Relaxed structures from a DFT study of Hf(NMe2)4 adsorbed on bare θ-TaN(0001), ending in Ta

They can include metastable forms and reference structures, such as a clean host or a free molecule. Learned potentials proposed many of the starting structures, and made any amorphous part.

A slab (C8H24HfN40Ta48), relaxed in rev-vdW-DF2 with the first 36 atoms held:
121
Lattice="10.1844 0 0 -5.0922 8.8199 0 0 0 33.1122" pbc="T T F"
Ta 0 0 5.017
Ta 5.092 0 5.017
Ta 2.546 1.47 5.017
Ta 7.638 1.47 5.017
Ta 0 2.94 5.017
Ta 5.092 2.94 5.017
Ta -2.546 4.41 5.017
Ta 2.546 4.41 5.017
Ta 0 5.88 5.017
Ta 5.092 5.88 5.017
Ta -2.546 7.35 5.017
Ta 2.546 7.35 5.017
N 3.394 0 6.462
N 8.487 0 6.462
N 0.849 1.47 6.462
N 5.941 1.47 6.462
N -1.698 2.94 6.462
N 3.395 2.94 6.462
N 0.849 4.41 6.462
N 5.941 4.41 6.462
N -1.698 5.88 6.462
N 3.394 5.88 6.462
N -4.243 7.35 6.462
N 0.849 7.35 6.462
Ta 0 0 7.907
Ta 5.092 0 7.907
Ta 2.546 1.47 7.907
Ta 7.638 1.47 7.907
Ta 0 2.94 7.907
Ta 5.092 2.94 7.907
Ta -2.546 4.41 7.907
Ta 2.546 4.41 7.907
Ta 0 5.88 7.907
Ta 5.092 5.88 7.907
Ta -2.546 7.35 7.907
Ta 2.546 7.35 7.907
N 3.393 8.819 9.349
N 0.848 1.471 9.351
N 5.935 1.471 9.361
N 3.4 2.94 9.36
N 8.482 2.943 9.358
N 0.85 4.413 9.357
N 5.942 4.408 9.368
N -1.7 5.878 9.364
N 3.4 5.88 9.358
N 0.847 7.35 9.357
N 5.942 7.345 9.36
N -1.698 8.817 9.357
Ta 2.546 1.47 10.796
Ta 7.631 1.472 10.795
Ta -0.001 2.944 10.791
Ta 5.094 2.941 10.819
Ta 2.554 4.411 10.804
Ta 7.633 4.408 10.824
Ta -0.001 5.882 10.804
Ta 5.096 5.876 10.815
Ta -2.55 7.345 10.809
Ta 2.55 7.351 10.796
Ta -0.005 8.817 10.805
Ta 5.089 8.817 10.787
N 8.481 0.004 12.207
N 0.831 1.479 12.191
N 5.931 1.469 12.247
N 3.411 2.94 12.241
N 8.49 2.922 12.221
N 0.86 4.421 12.225
N 3.421 5.889 12.233
N 0.85 7.349 12.226
N 5.932 7.352 12.237
N -1.71 8.812 12.236
N 5.938 4.396 12.298
N -1.702 5.873 12.251
Ta 2.468 1.505 13.636
Ta 10.139 0.052 13.655
Ta 7.641 1.426 13.66
Ta 0.023 2.947 13.659
Ta 2.578 4.426 13.657
Ta 0.01 5.904 13.691
Ta 2.532 7.34 13.652
Ta -2.554 7.376 13.699
Ta -0.036 8.778 13.693
Ta 5.1 2.948 13.802
Ta -2.436 4.338 13.752
Ta 5.108 5.895 13.776
H 4.077 1.432 14.539
H -3.179 5.771 14.725
H 1.734 5.847 14.743
C 6.062 1.413 15.434
C -4.3 7.552 15.405
C -0.725 4.414 15.451
H 5.553 0.465 15.802
H 7.111 1.286 15.824
H 0.037 3.636 15.759
H -0.281 5.377 15.849
H -4.81 8.505 15.759
N 5.176 6.375 15.932
H -3.257 7.64 15.852
N 5.343 2.57 15.999
N -1.978 4.12 16.144
H 3.38 7.454 16.262
Hf 6.202 4.519 16.398
H 3.635 1.401 16.516
H 8.834 2.107 16.5
C 4.028 6.704 16.77
C 4.252 2.225 16.92
H 3.41 5.808 16.933
H 3.576 3.09 17.025
C 8.418 2.969 17.055
H 7.479 2.659 17.548
H 4.354 7.113 17.744
H 4.646 1.935 17.912
H -1.06 3.265 17.85
N 5.985 4.723 18.469
H -2.149 5.243 18.649
H 3.908 4.392 18.744
C 4.812 4.638 19.318
C 7.137 5.111 19.272
H 4.618 5.595 19.847
H -3.229 6.072 19.795
H 4.931 3.859 20.1
H 7.372 4.357 20.053

A slab (C8H24HfN40Ta48), relaxed in vdW-DF2 with the first 36 atoms held:
121
Lattice="10.427 0 0 -5.2135 9.03 0 0 0 33.9009" pbc="T T F"
Ta 0 0 5.136
Ta 5.214 0 5.136
Ta 2.606 1.505 5.136
Ta 7.82 1.505 5.136
Ta 0 3.01 5.136
Ta 5.214 3.01 5.136
Ta -2.606 4.515 5.136
Ta 2.606 4.515 5.136
Ta 0 6.02 5.136
Ta 5.213 6.02 5.136
Ta -2.606 7.525 5.136
Ta 2.606 7.525 5.136
N 3.475 0 6.616
N 8.689 0 6.616
N 0.869 1.505 6.616
N 6.083 1.505 6.616
N -1.738 3.01 6.616
N 3.475 3.01 6.616
N 0.869 4.515 6.616
N 6.083 4.515 6.616
N -1.738 6.02 6.616
N 3.475 6.02 6.616
N -4.345 7.525 6.616
N 0.869 7.525 6.616
Ta 0 0 8.095
Ta 5.214 0 8.095
Ta 2.606 1.505 8.095
Ta 7.82 1.505 8.095
Ta 0 3.01 8.095
Ta 5.214 3.01 8.095
Ta -2.606 4.515 8.095
Ta 2.606 4.515 8.095
Ta 0 6.02 8.095
Ta 5.213 6.02 8.095
Ta -2.606 7.525 8.095
Ta 2.606 7.525 8.095
N 0.869 1.506 9.575
N 6.077 1.506 9.587
N 3.481 3.009 9.584
N 8.684 3.013 9.582
N 0.869 4.517 9.581
N 6.083 4.513 9.593
N -1.741 6.018 9.588
N 3.482 6.02 9.581
N 0.867 7.525 9.581
N 6.084 7.521 9.585
N -1.738 9.027 9.582
N 3.474 9.029 9.573
Ta -0.001 3.013 11.049
Ta 5.211 9.027 11.047
Ta 2.609 1.503 11.052
Ta 7.813 1.508 11.054
Ta 5.216 3.01 11.081
Ta 2.615 4.516 11.059
Ta 7.814 4.514 11.083
Ta -0.001 6.02 11.061
Ta 5.218 6.018 11.076
Ta -2.612 7.518 11.07
Ta 2.611 7.526 11.052
Ta -0.004 9.029 11.063
N 8.683 0.006 12.496
N 0.853 1.514 12.481
N 6.076 1.505 12.541
N 3.491 3.013 12.526
N 8.693 2.995 12.503
N 0.88 4.526 12.511
N -1.74 6.012 12.538
N 3.504 6.027 12.516
N 0.864 7.521 12.51
N 6.071 7.526 12.533
N -1.748 9.017 12.523
N 6.076 4.503 12.592
Ta 10.377 0.05 13.991
Ta 7.821 1.449 13.991
Ta 2.511 1.548 13.964
Ta 0.024 3.008 13.989
Ta 2.645 4.517 13.978
Ta 0.003 6.05 14.018
Ta 2.594 7.517 13.975
Ta -2.604 7.571 14.03
Ta -0.029 8.964 14.02
Ta 5.234 3.058 14.147
Ta -2.475 4.433 14.081
Ta 5.2 6.033 14.118
H 4.204 1.479 14.777
H -3.204 5.914 15.046
H 1.769 5.978 15.034
C -4.389 7.745 15.843
C 6.228 1.475 15.879
C -0.74 4.524 15.887
H 5.708 0.559 16.239
H 0.021 3.771 16.178
H -4.923 8.658 16.195
H 7.244 1.376 16.298
H -0.318 5.481 16.268
N 5.325 6.52 16.316
H -3.382 7.832 16.312
N 5.483 2.671 16.391
N -1.998 4.206 16.602
H 3.515 7.568 16.746
Hf 6.395 4.644 16.809
H 3.758 1.509 16.922
H 9.101 2.198 16.997
C 4.181 6.826 17.208
C 4.374 2.319 17.325
H 3.587 5.925 17.379
C -1.738 3.055 17.539
H 3.716 3.182 17.453
H 7.777 2.741 18.053
H 4.537 7.215 18.171
H 4.773 2.014 18.301
H -1.02 3.376 18.3
N 6.195 4.84 18.915
H 4.11 4.5 19.172
H -2.181 5.361 19.156
C 4.997 4.732 19.762
C 7.348 5.216 19.758
H 4.801 5.67 20.303
H -3.274 6.157 20.294
H 5.111 3.938 20.517
H 7.564 4.448 20.518
